Relaxed structures: Ta on AlGaSb2(001)

The contact is strained to fit the semiconductor's face, in one or more orientations, and the learned potential PET-MAD chose the terminations. DFT then relaxed each cell, with the semiconductor's middle held.

A periodic cell with two interfaces (Al17Ga17Sb30Ta54), relaxed in r2SCAN:
118
Lattice="8.7165 0 0 0 8.7165 0 -3.386 4.3376 35.2785" pbc="T T T"
Sb 2.179 0 0
Sb 6.537 0 0
Sb 2.179 4.358 0
Sb 6.537 4.358 0
Al 2.179 2.179 1.544
Al 6.537 2.179 1.544
Al 2.179 6.537 1.544
Al 6.537 6.537 1.544
Sb 0 2.179 3.088
Sb 4.358 2.179 3.088
Sb 0 6.537 3.088
Sb 4.358 6.537 3.088
Ga 0 4.358 4.62
Ga 4.358 4.358 4.62
Ga 0 8.716 4.62
Ga 4.358 8.716 4.62
Sb 2.179 4.358 6.152
Sb 6.537 4.358 6.152
Sb 2.179 8.716 6.152
Sb 6.537 8.716 6.152
Al 2.112 2.18 7.691
Al 6.491 2.181 7.732
Al 2.113 6.534 7.692
Al 6.492 6.538 7.732
Sb -0.006 2.155 9.295
Sb 4.226 2.167 9.302
Sb 4.228 6.524 9.302
Sb -0.005 6.554 9.295
Sb 6.587 4.338 10.922
Ga 0.918 4.338 10.984
Ga 3.56 4.338 11.003
Ga 0.967 8.699 10.963
Al 3.612 8.698 10.963
Sb 6.549 8.695 10.959
Ta -0.501 2.151 12.179
Ta 5.192 2.172 12.178
Ta -0.5 6.521 12.178
Ta 2.352 6.506 12.247
Ta 5.193 6.501 12.181
Ta 2.354 2.163 12.251
Ta 4.263 4.334 13.628
Ta 1.356 8.692 13.638
Ta 4.27 8.695 13.606
Ta 1.338 4.335 13.653
Ta 7.182 4.334 13.691
Ta 7.184 8.695 13.706
Ta 0.365 2.15 14.972
Ta 3.257 2.155 14.961
Ta 6.171 2.158 14.995
Ta 0.361 6.519 14.968
Ta 3.255 6.515 14.955
Ta 6.167 6.512 14.988
Ta -0.646 4.333 16.409
Ta 2.252 4.335 16.409
Ta 5.168 4.335 16.424
Ta -0.645 8.694 16.415
Ta 2.253 8.693 16.403
Ta 5.172 8.693 16.418
Ta -1.649 6.514 17.772
Ta 1.254 6.513 17.772
Ta 4.159 6.515 17.785
Ta -1.644 10.872 17.782
Ta 1.258 10.871 17.782
Ta 4.167 10.871 17.793
Ta 0.248 4.334 19.135
Ta 0.245 8.693 19.135
Ta 3.16 4.336 19.152
Ta 6.067 4.337 19.161
Ta 3.165 8.692 19.151
Ta 6.067 8.691 19.161
Ta -0.746 6.513 20.583
Ta 2.175 6.516 20.568
Ta 5.071 6.514 20.596
Ta -0.748 10.873 20.585
Ta 2.187 10.871 20.58
Ta 5.081 10.873 20.593
Ta -1.736 4.338 21.918
Ta 1.169 4.328 21.888
Ta 4.067 4.339 21.94
Ta -1.735 8.691 21.916
Ta 1.166 8.7 21.892
Ta 4.069 8.689 21.938
Ta 0.274 6.513 23.389
Ta 6.006 6.514 23.392
Ta 0.286 10.875 23.425
Ta 6.035 10.873 23.363
Ta 3.162 6.516 23.493
Ta 3.173 10.873 23.485
Al 4.751 4.301 24.517
Al 1.848 4.362 24.453
Al 1.845 8.668 24.457
Al 4.752 8.729 24.515
Sb -1.143 4.337 24.765
Sb -1.14 8.692 24.76
Ga 1.677 6.515 26.055
Ga 4.583 10.873 26.071
Sb 4.567 6.516 26.214
Sb 1.675 10.876 26.196
Ga 1.034 4.568 27.549
Ga 1.035 8.465 27.548
Ga 5.272 4.103 27.552
Ga 5.272 8.93 27.553
Sb -1.207 4.338 29.126
Sb 3.151 4.338 29.126
Sb -1.207 8.696 29.126
Sb 3.151 8.696 29.126
Al -1.207 6.517 30.671
Al 3.151 6.517 30.671
Al -1.207 10.875 30.671
Al 3.151 10.875 30.671
Sb 0.972 6.517 32.215
Sb 5.33 6.517 32.215
Sb 0.972 10.875 32.215
Sb 5.33 10.875 32.215
Ga 0.972 4.338 33.747
Ga 5.33 4.338 33.747
Ga 0.972 8.696 33.747
Ga 5.33 8.696 33.747

A periodic cell with two interfaces (Al25Ga22Sb45Ta74), relaxed in r2SCAN:
166
Lattice="4.3582 8.7165 0 -8.7165 4.3582 0 -2.1261 -4.2034 40.7626" pbc="T T T"
Sb -6.537 4.358 0
Sb -2.179 4.358 0
Sb 2.179 4.358 0
Sb -2.179 8.716 0
Sb 2.179 8.716 0
Al -2.179 2.179 1.544
Al -6.537 6.537 1.544
Al -2.179 6.537 1.544
Al 2.179 6.537 1.544
Al -2.179 10.896 1.544
Sb -4.358 2.179 3.088
Sb 0 2.179 3.088
Sb -4.358 6.537 3.088
Sb 0 6.537 3.088
Sb -4.358 10.896 3.088
Ga -8.716 4.358 4.62
Ga -4.358 4.358 4.62
Ga 0 4.358 4.62
Ga -4.358 8.716 4.62
Ga 0 8.717 4.62
Sb -6.537 4.358 6.152
Sb -2.179 4.358 6.152
Sb -6.537 8.716 6.152
Sb -2.179 8.716 6.152
Sb 2.179 8.716 6.152
Al 2.202 6.525 7.62
Al -2.205 2.198 7.694
Al -6.546 6.531 7.725
Al -2.157 6.547 7.682
Al -2.168 10.892 7.723
Sb 0.074 6.572 9.164
Sb -4.414 10.956 9.21
Sb -4.342 2.124 9.301
Sb -0.056 2.126 9.29
Sb -4.322 6.528 9.26
Ga -0.083 4.397 10.656
Ga -4.271 8.771 10.705
Ga -4.64 4.344 10.826
Ga 0.675 8.633 10.789
Ga -0.69 -0.037 10.853
Sb -5.665 1.696 12.843
Sb -2.697 3.057 12.841
Sb -6.366 7.398 12.765
Ga -5.758 4.637 13.037
Sb 2.277 6.18 12.968
Sb -2.861 6.412 12.991
Al -2.321 0.28 13.055
Al -0.034 1.774 13.147
Al -8.265 3.487 13.138
Al -0.273 4.673 13.107
Al -0.387 7.786 13.082
Ga -3.724 9.122 13.067
Ta -3.704 1.554 15.2
Ta -3.944 4.494 15.216
Ta -4.434 7.395 15.217
Ta -1.872 8.822 15.239
Ta -6.529 3.05 15.275
Ta -1.101 3.08 15.346
Ta 1.472 4.464 15.271
Ta -6.917 5.902 15.263
Ta -1.357 5.971 15.335
Ta 1.124 7.438 15.319
Ta -4.724 10.348 15.303
Ta -0.749 0.19 15.382
Ta -5.078 2.332 17.538
Ta -5.431 5.231 17.516
Ta -2.904 6.705 17.549
Ta -2.208 0.902 17.584
Ta 0.38 2.334 17.593
Ta -7.969 3.779 17.598
Ta -2.542 3.815 17.551
Ta 0.021 5.249 17.591
Ta 2.559 6.704 17.599
Ta -5.789 8.142 17.551
Ta -0.375 8.146 17.573
Ta -3.259 9.599 17.561
Ta -0.723 0.168 19.898
Ta -3.638 1.616 19.872
Ta -6.511 3.064 19.878
Ta -1.089 3.064 19.878
Ta -3.996 4.527 19.854
Ta 1.46 4.516 19.88
Ta -6.891 5.966 19.874
Ta -1.445 5.988 19.882
Ta -4.349 7.42 19.873
Ta 1.091 7.434 19.894
Ta -1.812 8.88 19.88
Ta -4.696 10.331 19.89
Ta -2.187 0.88 22.217
Ta -5.075 2.331 22.209
Ta 0.367 2.335 22.194
Ta -7.981 3.795 22.197
Ta -2.531 3.796 22.183
Ta 0.03 5.245 22.192
Ta -5.45 5.255 22.189
Ta -2.906 6.711 22.192
Ta 2.559 6.703 22.221
Ta -0.355 8.135 22.204
Ta -5.812 8.151 22.196
Ta -3.273 9.605 22.214
Ta -4.029 4.519 24.448
Ta -1.461 5.931 24.448
Ta -3.256 -1.307 24.542
Ta -6.169 0.146 24.491
Ta -0.726 0.135 24.531
Ta -9.076 1.612 24.546
Ta -3.632 1.599 24.544
Ta -1.059 3.03 24.479
Ta -6.53 3.067 24.502
Ta 1.483 4.514 24.532
Ta -6.925 5.967 24.525
Ta -4.394 7.44 24.513
Ta -2.556 3.771 26.632
Ta -2.964 6.694 26.705
Ta -1.726 -2.068 26.839
Ta -4.791 -0.694 26.815
Ta -7.62 0.849 26.839
Ta -5.117 2.268 26.842
Ta 0.282 2.282 26.845
Ta -7.892 3.799 26.783
Ta -0.006 5.211 26.752
Ta -5.496 5.288 26.754
Ta -2.222 0.811 26.86
Ta -5.922 8.094 26.947
Ta -1.77 5.746 28.876
Al -3.47 -1.879 28.957
Al -6.809 2.559 29.048
Al -1.618 2.66 29.032
Sb -4.203 4.153 28.995
Al -6.933 5.766 29.037
Sb -3.941 0.863 29.081
Al -4.393 6.921 29.107
Ta -6.409 -0.251 29.204
Sb -0.63 -0.09 29.167
Sb -9.194 0.94 29.269
Sb 0.722 4.007 29.264
Sb -5.992 6.55 31.485
Sb -2.924 -2.003 31.634
Sb -5.87 2.319 31.648
Sb -2.667 2.399 31.631
Sb -1.52 6.712 31.597
Ga -6.523 8.781 32.951
Ga -6.476 0.16 33.09
Ga -2.169 0.165 33.056
Ga -6.466 4.497 33.074
Ga -2.143 4.557 33.115
Sb -8.663 0.155 34.611
Sb -4.305 0.155 34.611
Sb 0.053 0.155 34.611
Sb -4.305 4.513 34.611
Sb 0.053 4.513 34.611
Al -4.305 -2.024 36.155
Al -8.663 2.334 36.155
Al -4.305 2.334 36.155
Al 0.053 2.334 36.155
Al -4.305 6.692 36.155
Sb -2.126 -2.024 37.699
Sb -6.484 2.334 37.699
Sb -2.126 2.334 37.699
Sb -6.484 6.692 37.699
Sb -2.126 6.692 37.699
Ga -6.484 0.155 39.231
Ga -2.126 0.155 39.231
Ga -6.484 4.513 39.231
Ga -2.126 4.513 39.231
Ga 2.232 4.513 39.231

A periodic cell with two interfaces (Al23Ga25Sb46Ta72), relaxed in r2SCAN:
166
Lattice="4.3582 8.7165 0 -8.7165 4.3582 0 -1.9105 -1.2148 41.294" pbc="T T T"
Sb -6.537 4.358 0
Sb -2.179 4.358 0
Sb 2.179 4.358 0
Sb -2.179 8.716 0
Sb 2.179 8.716 0
Al -2.179 2.179 1.544
Al -6.537 6.537 1.544
Al -2.179 6.537 1.544
Al 2.179 6.537 1.544
Al -2.179 10.896 1.544
Sb -4.358 2.179 3.088
Sb 0 2.179 3.088
Sb -4.358 6.537 3.088
Sb 0 6.537 3.088
Sb -4.358 10.896 3.088
Ga -8.716 4.358 4.62
Ga -4.358 4.358 4.62
Ga 0 4.358 4.62
Ga -4.358 8.717 4.62
Ga 0 8.717 4.62
Sb -6.537 4.358 6.152
Sb -2.179 4.358 6.152
Sb -6.537 8.716 6.152
Sb -2.179 8.717 6.152
Sb 2.179 8.716 6.152
Al -2.281 10.902 7.635
Al -2.192 2.185 7.724
Al -6.583 6.54 7.712
Al -2.142 6.495 7.652
Al 2.188 6.552 7.718
Sb -4.477 2.095 9.121
Sb -4.327 6.437 9.143
Sb -0.009 6.62 9.25
Sb -4.362 10.813 9.312
Sb -0.028 2.2 9.376
Ga -3.345 8.551 10.471
Ga -4.81 4.249 10.595
Ga 0.537 4.487 10.732
Ga -0.786 8.749 10.709
Ga -8.252 4.28 10.861
Sb -3.116 3.154 12.681
Al -6.257 4.662 12.666
Sb -4.65 7.691 12.837
Sb 2.683 7.815 12.832
Sb -1.559 6.158 12.971
Sb -2.863 10.62 13.002
Al -0.011 1.763 13.099
Ga 1.323 4.466 13.068
Al -0.066 9.118 13.067
Ta -3.899 5.368 14.515
Ta -0.942 3.882 14.575
Ta -6.617 6.706 14.646
Ta 0.627 6.815 14.641
Ta -5.235 9.893 14.563
Ta -2.272 1.185 14.705
Ta -5.14 2.648 14.725
Ta -8.108 4.007 14.744
Ta -2.343 8.323 14.651
Ta 1.307 4.655 16.19
Ta -1.614 6.113 16.178
Ta -4.51 7.602 16.205
Ta -0.138 9.038 16.184
Ta -3.046 10.496 16.238
Ta -0.131 1.79 16.286
Ta -3.043 3.261 16.325
Ta -5.938 4.684 16.349
Ta 2.742 7.596 16.255
Ta -2.327 8.302 17.843
Ta -2.341 1.037 17.918
Ta -5.236 2.472 17.919
Ta -8.156 3.932 17.922
Ta -0.86 3.97 17.906
Ta -3.762 5.439 17.923
Ta 0.569 6.844 17.856
Ta -6.67 6.883 17.922
Ta -5.243 9.768 17.88
Ta -0.141 1.779 19.643
Ta -3.05 3.224 19.63
Ta -5.964 4.684 19.647
Ta 1.31 4.671 19.609
Ta -1.598 6.126 19.586
Ta -4.506 7.58 19.602
Ta 2.744 7.564 19.602
Ta -0.148 9.01 19.6
Ta -3.062 10.477 19.607
Ta -2.314 1.031 21.292
Ta -5.233 2.48 21.282
Ta -8.153 3.95 21.302
Ta -0.863 3.937 21.306
Ta -3.786 5.384 21.294
Ta 0.59 6.812 21.274
Ta -6.683 6.853 21.33
Ta -2.34 8.294 21.264
Ta -5.237 9.737 21.294
Ta -0.136 1.773 23.049
Ta -3.041 3.207 22.985
Ta 1.313 4.632 23.031
Ta -5.986 4.668 22.995
Ta -1.604 6.089 22.98
Ta -4.523 7.556 23.003
Ta 2.776 7.564 22.995
Ta -0.129 8.99 22.958
Ta -3.08 10.498 22.981
Ta -2.304 1.004 24.63
Ta -5.246 2.447 24.567
Ta -3.79 5.392 24.589
Ta 0.602 6.777 24.632
Ta -2.325 8.302 24.583
Ta -8.164 3.968 24.704
Ta -0.867 3.951 24.728
Ta -5.24 9.749 24.68
Ta -6.669 6.848 24.766
Ta -3.134 3.202 26.145
Ta -0.046 8.896 26.084
Ta -3.142 10.543 26.208
Ta -5.893 4.558 26.283
Ta -1.674 6.193 26.28
Ta -4.387 7.556 26.326
Ta -0.224 1.809 26.406
Ta 1.355 4.706 26.479
Ta 2.702 7.528 26.477
Ga -5.247 2.232 27.622
Ga -2.202 8.495 27.587
Ga -1.099 4.048 27.663
Ga -6.494 6.746 27.684
Sb -8.053 4.017 28.011
Sb -2.584 1.191 28.128
Sb -3.794 5.324 28.133
Sb 0.367 6.792 28.23
Sb -5.04 9.612 28.231
Sb 0.421 2.898 29.505
Al -3.935 1.827 30.59
Al 0.352 5.37 30.613
Al -3.999 4.46 30.695
Al -8.425 4.407 30.771
Al -4.188 10.473 30.757
Sb -1.856 9.654 31.868
Sb -6.205 5.226 32.027
Sb -1.891 0.924 32.105
Sb -1.883 5.334 32.071
Sb -6.257 9.701 32.204
Ga -6.253 3.058 33.579
Ga -1.864 3.134 33.613
Ga -6.271 7.426 33.6
Ga -1.908 7.546 33.563
Ga 2.416 7.521 33.685
Sb -8.448 3.143 35.142
Sb -4.09 3.143 35.142
Sb 0.269 3.143 35.142
Sb -4.09 7.502 35.142
Sb 0.269 7.502 35.142
Al -4.09 0.964 36.686
Al -8.448 5.322 36.686
Al -4.09 5.322 36.686
Al 0.269 5.322 36.686
Al -4.09 9.681 36.686
Sb -1.91 0.964 38.23
Sb -6.269 5.322 38.23
Sb -1.91 5.322 38.23
Sb -6.269 9.681 38.23
Sb -1.91 9.681 38.23
Ga -6.269 3.143 39.762
Ga -1.911 3.143 39.762
Ga -6.269 7.502 39.762
Ga -1.91 7.502 39.762
Ga 2.448 7.502 39.762
